Relaxed structures from a DFT study of the etch step (*Ge)GeF3 + HF(g) → *GeH + GeF4(g) (HF breaking the last Ge-Ge back bond; once the site has reacted with 2 HF) on Ge(100)-(2×1), with one H on each dimer atom

They can include metastable forms, forms that only their symmetry keeps from distorting, and reference structures, such as a clean host or a free molecule. Many lattices were held, and may come from another functional. Learned potentials proposed many of the starting structures, and made any amorphous part.

A slab (4 F, 56 Ge and 26 H atoms), relaxed in r2SCAN+rVV10 with the first 32 atoms held:
86
Lattice="11.3135 0 0 0 11.3135 0 0 0 27.5" pbc="T T F"
H 3.677 0.849 6.007
H 9.331 0.846 6
H 4.808 1.98 6.007
H 10.467 1.982 6
H 0.846 3.674 6
H 6.505 3.677 6.007
H 1.982 4.811 6
H 7.637 4.808 6.007
H 3.674 6.503 6
H 9.334 6.505 6.007
H 4.811 7.639 6
H 10.465 7.637 6.007
H 0.849 9.334 6.007
H 6.503 9.331 6
H 1.98 10.465 6.007
H 7.639 10.467 6
Ge 2.828 0 6.937
Ge 8.485 0 6.937
Ge 0 2.828 6.937
Ge 5.657 2.828 6.937
Ge 2.828 5.657 6.937
Ge 8.485 5.657 6.937
Ge 0 8.485 6.937
Ge 5.657 8.485 6.937
Ge 1.414 1.414 8.352
Ge 7.071 1.414 8.352
Ge 4.243 4.243 8.352
Ge 9.899 4.243 8.352
Ge 1.414 7.071 8.352
Ge 7.071 7.071 8.352
Ge 4.243 9.899 8.352
Ge 9.899 9.899 8.352
Ge 0.03 5.634 9.749
Ge 5.667 0.012 9.769
Ge 11.287 0.023 9.763
Ge 2.83 2.846 9.772
Ge 8.503 2.796 9.768
Ge 5.627 5.679 9.764
Ge 2.847 8.455 9.761
Ge 8.468 8.494 9.763
Ge 7.07 4.249 11.093
Ge 9.921 7.057 11.091
Ge 1.414 9.896 11.082
Ge 4.273 1.462 11.169
Ge 1.421 4.239 11.234
Ge 7.057 9.906 11.216
Ge 9.893 1.408 11.271
Ge 4.238 7.066 11.269
Ge 8.519 5.617 12.445
Ge 2.835 11.298 12.45
Ge 11.308 8.49 12.463
Ge 5.732 2.884 12.586
Ge 0.017 2.841 12.693
Ge 2.779 5.676 12.73
Ge 5.635 8.531 12.681
Ge 8.454 11.282 12.703
Ge 7.224 7.093 13.864
Ge 1.443 1.281 13.969
Ge 9.843 4.288 14.021
Ge 1.304 7.168 14.048
Ge 9.941 9.798 14.018
Ge 4.139 9.969 14.034
Ge 7.017 1.437 14.079
Ge 4.148 4.073 14.067
H 6.377 6 14.577
Ge 5.113 0.491 15.32
Ge 3.26 2.166 15.313
Ge 10.765 6.169 15.298
Ge 8.997 7.935 15.299
Ge 2.268 9.028 15.308
Ge 0.482 10.769 15.263
Ge 8.512 2.804 15.429
F 4.478 7.126 15.843
Ge 4.962 5.45 15.964
H 9.509 1.856 16.131
H 7.74 3.589 16.493
H 2.798 2.56 16.725
H 11.142 5.794 16.747
H 8.544 8.317 16.721
H 0.107 11.203 16.697
H 5.468 0.093 16.765
H 2.592 8.706 16.776
F 6.421 5.551 16.904
F 3.927 4.975 17.335
F 5.303 2.835 17.771
H 4.753 3.593 17.867

A slab (4 F, 56 Ge and 26 H atoms), relaxed in r2SCAN+rVV10 with the first 32 atoms held:
86
Lattice="11.3135 0 0 0 11.3135 0 0 0 27.5" pbc="T T F"
H 3.677 0.849 6.007
H 9.331 0.846 6
H 4.808 1.98 6.007
H 10.467 1.982 6
H 0.846 3.674 6
H 6.505 3.677 6.007
H 1.982 4.811 6
H 7.637 4.808 6.007
H 3.674 6.503 6
H 9.334 6.505 6.007
H 4.811 7.639 6
H 10.465 7.637 6.007
H 0.849 9.334 6.007
H 6.503 9.331 6
H 1.98 10.465 6.007
H 7.639 10.467 6
Ge 2.828 0 6.937
Ge 8.485 0 6.937
Ge 0 2.828 6.937
Ge 5.657 2.828 6.937
Ge 2.828 5.657 6.937
Ge 8.485 5.657 6.937
Ge 0 8.485 6.937
Ge 5.657 8.485 6.937
Ge 1.414 1.414 8.352
Ge 7.071 1.414 8.352
Ge 4.243 4.243 8.352
Ge 9.899 4.243 8.352
Ge 1.414 7.071 8.352
Ge 7.071 7.071 8.352
Ge 4.243 9.899 8.352
Ge 9.899 9.899 8.352
Ge 11.289 0.024 9.762
Ge 2.828 2.847 9.765
Ge 8.511 2.802 9.767
Ge 0.007 5.641 9.755
Ge 5.629 5.684 9.763
Ge 2.854 8.46 9.763
Ge 8.467 8.488 9.766
Ge 5.678 11.301 9.76
Ge 4.272 1.431 11.128
Ge 7.07 4.251 11.089
Ge 9.886 7.048 11.128
Ge 1.416 9.899 11.083
Ge 1.412 4.247 11.215
Ge 7.067 9.892 11.228
Ge 9.899 1.413 11.271
Ge 4.245 7.071 11.273
Ge 2.827 0.005 12.452
Ge 5.72 2.848 12.516
Ge 8.472 5.603 12.516
Ge 11.309 8.49 12.455
Ge 0.025 2.854 12.693
Ge 2.762 5.687 12.696
Ge 5.636 8.532 12.715
Ge 8.459 11.291 12.698
Ge 4.119 4.041 13.919
Ge 1.466 1.318 13.997
Ge 9.864 4.298 14.048
Ge 1.317 7.179 14.032
Ge 7.262 7.154 13.962
Ge 9.992 9.846 14
Ge 4.14 9.998 14.026
Ge 7.02 1.459 14.057
H 5.066 4.829 14.92
H 6.53 6.196 14.993
F 4.295 7.047 15.137
Ge 5.121 0.521 15.303
Ge 3.302 2.23 15.306
Ge 10.799 6.19 15.308
Ge 9.086 8.008 15.311
Ge 2.286 9.034 15.296
Ge 0.52 10.792 15.275
Ge 8.629 2.697 15.41
H 9.679 1.641 15.827
Ge 5.116 6.036 16.337
H 2.932 2.706 16.721
H 8.034 3.307 16.681
H 8.626 8.383 16.732
H 2.647 8.673 16.749
H 0.116 11.204 16.707
H 5.484 0.128 16.751
H 11.193 5.816 16.752
F 6.217 4.806 16.902
F 3.671 5.489 17.106
F 5.737 7.357 17.252

A slab (4 F, 56 Ge and 26 H atoms), relaxed in r2SCAN+rVV10 with the first 32 atoms held:
86
Lattice="11.3135 0 0 0 11.3135 0 0 0 27.5" pbc="T T F"
H 3.677 0.849 6.007
H 9.331 0.846 6
H 4.808 1.98 6.007
H 10.467 1.982 6
H 0.846 3.674 6
H 6.505 3.677 6.007
H 1.982 4.811 6
H 7.637 4.808 6.007
H 3.674 6.503 6
H 9.334 6.505 6.007
H 4.811 7.639 6
H 10.465 7.637 6.007
H 0.849 9.334 6.007
H 6.503 9.331 6
H 1.98 10.465 6.007
H 7.639 10.467 6
Ge 2.828 0 6.937
Ge 8.485 0 6.937
Ge 0 2.828 6.937
Ge 5.657 2.828 6.937
Ge 2.828 5.657 6.937
Ge 8.485 5.657 6.937
Ge 0 8.485 6.937
Ge 5.657 8.485 6.937
Ge 1.414 1.414 8.352
Ge 7.071 1.414 8.352
Ge 4.243 4.243 8.352
Ge 9.899 4.243 8.352
Ge 1.414 7.071 8.352
Ge 7.071 7.071 8.352
Ge 4.243 9.899 8.352
Ge 9.899 9.899 8.352
Ge 0.014 5.64 9.742
Ge 5.67 0.004 9.781
Ge 11.287 0.022 9.761
Ge 2.832 2.845 9.767
Ge 8.508 2.795 9.765
Ge 5.629 5.68 9.763
Ge 2.85 8.459 9.762
Ge 8.465 8.499 9.764
Ge 7.086 4.259 11.087
Ge 9.913 7.065 11.095
Ge 1.419 9.903 11.082
Ge 4.276 1.467 11.172
Ge 1.397 4.23 11.204
Ge 7.053 9.888 11.243
Ge 9.89 1.401 11.27
Ge 4.24 7.065 11.268
Ge 8.521 5.623 12.458
Ge 0.002 8.493 12.456
Ge 2.84 11.304 12.456
Ge 5.754 2.893 12.577
Ge 0.026 2.824 12.686
Ge 2.742 5.671 12.676
Ge 5.646 8.489 12.725
Ge 8.455 11.286 12.716
Ge 7.224 7.033 13.945
Ge 1.453 1.285 13.987
Ge 4.114 4.083 13.992
Ge 9.879 4.296 14
Ge 1.318 7.171 14.037
Ge 9.955 9.799 14.012
Ge 4.152 9.973 14.031
Ge 7.026 1.457 14.095
H 6.493 5.939 14.777
Ge 5.117 0.5 15.319
Ge 3.28 2.192 15.31
Ge 10.798 6.167 15.294
Ge 9.032 7.934 15.295
Ge 2.284 9.03 15.304
Ge 0.49 10.764 15.268
Ge 8.48 2.899 15.418
Ge 4.54 5.569 15.904
F 4.745 7.304 15.856
H 9.39 2.027 16.306
H 7.659 3.826 16.326
H 2.888 2.644 16.728
H 11.18 5.784 16.738
H 8.605 8.32 16.726
H 0.106 11.188 16.703
H 5.458 0.082 16.76
F 3.012 5.534 16.75
H 2.609 8.684 16.767
F 5.628 5.158 17.24
F 5.658 2.627 17.629
H 5.705 3.568 17.63

A slab (4 F, 56 Ge and 26 H atoms), relaxed in r2SCAN+rVV10 with the first 32 atoms held:
86
Lattice="11.3135 0 0 0 11.3135 0 0 0 27.5" pbc="T T F"
H 3.677 0.849 6.007
H 9.331 0.846 6
H 4.808 1.98 6.007
H 10.467 1.982 6
H 0.846 3.674 6
H 6.505 3.677 6.007
H 1.982 4.811 6
H 7.637 4.808 6.007
H 3.674 6.503 6
H 9.334 6.505 6.007
H 4.811 7.639 6
H 10.465 7.637 6.007
H 0.849 9.334 6.007
H 6.503 9.331 6
H 1.98 10.465 6.007
H 7.639 10.467 6
Ge 2.828 0 6.937
Ge 8.485 0 6.937
Ge 0 2.828 6.937
Ge 5.657 2.828 6.937
Ge 2.828 5.657 6.937
Ge 8.485 5.657 6.937
Ge 0 8.485 6.937
Ge 5.657 8.485 6.937
Ge 1.414 1.414 8.352
Ge 7.071 1.414 8.352
Ge 4.243 4.243 8.352
Ge 9.899 4.243 8.352
Ge 1.414 7.071 8.352
Ge 7.071 7.071 8.352
Ge 4.243 9.899 8.352
Ge 9.899 9.899 8.352
Ge 5.672 0.009 9.774
Ge 11.287 0.022 9.76
Ge 2.829 2.846 9.769
Ge 8.503 2.797 9.765
Ge 0.019 5.638 9.754
Ge 5.629 5.679 9.763
Ge 2.853 8.452 9.755
Ge 8.468 8.497 9.765
Ge 7.079 4.255 11.092
Ge 9.906 7.057 11.105
Ge 1.417 9.891 11.07
Ge 4.27 1.462 11.165
Ge 1.412 4.233 11.229
Ge 7.065 9.905 11.229
Ge 9.888 1.404 11.265
Ge 4.25 7.075 11.267
Ge 2.836 11.286 12.438
Ge 8.502 5.622 12.472
Ge 0.007 8.484 12.457
Ge 5.747 2.879 12.574
Ge 0.01 2.825 12.689
Ge 2.773 5.686 12.703
Ge 5.66 8.519 12.699
Ge 8.47 11.28 12.719
Ge 7.204 7.062 13.933
Ge 1.426 1.25 13.951
Ge 4.129 4.077 14.009
Ge 9.861 4.295 14.015
Ge 1.317 7.158 14.04
Ge 9.961 9.78 14.022
Ge 4.159 9.974 14.021
Ge 7.02 1.442 14.084
H 6.345 6.059 14.733
Ge 5.101 0.508 15.308
Ge 3.238 2.162 15.262
Ge 10.79 6.165 15.299
Ge 9.02 7.924 15.299
Ge 2.308 9.005 15.296
Ge 0.503 10.74 15.276
Ge 8.427 2.914 15.419
Ge 4.62 5.069 16.227
H 7.536 3.833 16.28
F 5.817 8.778 16.286
H 9.303 2.079 16.375
H 5.703 7.897 16.616
H 2.81 2.593 16.678
H 11.178 5.781 16.741
H 8.625 8.309 16.737
H 2.69 8.63 16.741
H 0.138 11.178 16.711
H 5.434 0.165 16.77
F 3.046 5.587 16.778
F 5.557 6.382 16.978
F 5.094 3.834 17.356

A slab (4 F, 56 Ge and 26 H atoms), relaxed in r2SCAN+rVV10 with the first 32 atoms held:
86
Lattice="11.3135 0 0 0 11.3135 0 0 0 27.5" pbc="T T F"
H 3.677 0.849 6.007
H 9.331 0.846 6
H 4.808 1.98 6.007
H 10.467 1.982 6
H 0.846 3.674 6
H 6.505 3.677 6.007
H 1.982 4.811 6
H 7.637 4.808 6.007
H 3.674 6.503 6
H 9.334 6.505 6.007
H 4.811 7.639 6
H 10.465 7.637 6.007
H 0.849 9.334 6.007
H 6.503 9.331 6
H 1.98 10.465 6.007
H 7.639 10.467 6
Ge 2.828 0 6.937
Ge 8.485 0 6.937
Ge 0 2.828 6.937
Ge 5.657 2.828 6.937
Ge 2.828 5.657 6.937
Ge 8.485 5.657 6.937
Ge 0 8.485 6.937
Ge 5.657 8.485 6.937
Ge 1.414 1.414 8.352
Ge 7.071 1.414 8.352
Ge 4.243 4.243 8.352
Ge 9.899 4.243 8.352
Ge 1.414 7.071 8.352
Ge 7.071 7.071 8.352
Ge 4.243 9.899 8.352
Ge 9.899 9.899 8.352
Ge 0.012 5.64 9.741
Ge 5.671 0.003 9.781
Ge 11.287 0.023 9.761
Ge 2.832 2.845 9.767
Ge 8.509 2.795 9.765
Ge 5.629 5.68 9.763
Ge 2.85 8.459 9.761
Ge 8.464 8.499 9.765
Ge 7.087 4.26 11.086
Ge 9.914 7.066 11.095
Ge 1.419 9.903 11.081
Ge 4.276 1.466 11.17
Ge 1.394 4.231 11.202
Ge 7.053 9.888 11.244
Ge 9.89 1.401 11.27
Ge 4.24 7.066 11.267
Ge 8.521 5.624 12.458
Ge 0.001 8.495 12.457
Ge 2.84 11.303 12.454
Ge 5.754 2.893 12.572
Ge 0.025 2.825 12.686
Ge 2.737 5.675 12.671
Ge 5.646 8.489 12.726
Ge 8.454 11.287 12.716
Ge 7.224 7.034 13.945
Ge 1.452 1.283 13.984
Ge 4.11 4.082 13.978
Ge 9.879 4.297 14.001
Ge 1.315 7.172 14.038
Ge 9.954 9.8 14.014
Ge 4.151 9.974 14.03
Ge 7.025 1.459 14.094
H 6.496 5.938 14.777
Ge 5.114 0.505 15.314
Ge 3.275 2.196 15.302
Ge 10.796 6.168 15.296
Ge 9.031 7.934 15.297
Ge 2.283 9.031 15.303
Ge 0.489 10.766 15.269
Ge 8.478 2.901 15.419
F 4.741 7.309 15.836
Ge 4.524 5.575 15.883
H 9.388 2.028 16.307
H 7.66 3.831 16.327
H 2.885 2.654 16.718
F 2.982 5.556 16.704
H 11.18 5.783 16.738
H 8.605 8.319 16.728
H 0.108 11.192 16.704
H 5.455 0.085 16.754
H 2.608 8.685 16.766
F 5.589 5.163 17.237
F 5.656 2.633 17.601
H 5.687 3.574 17.606
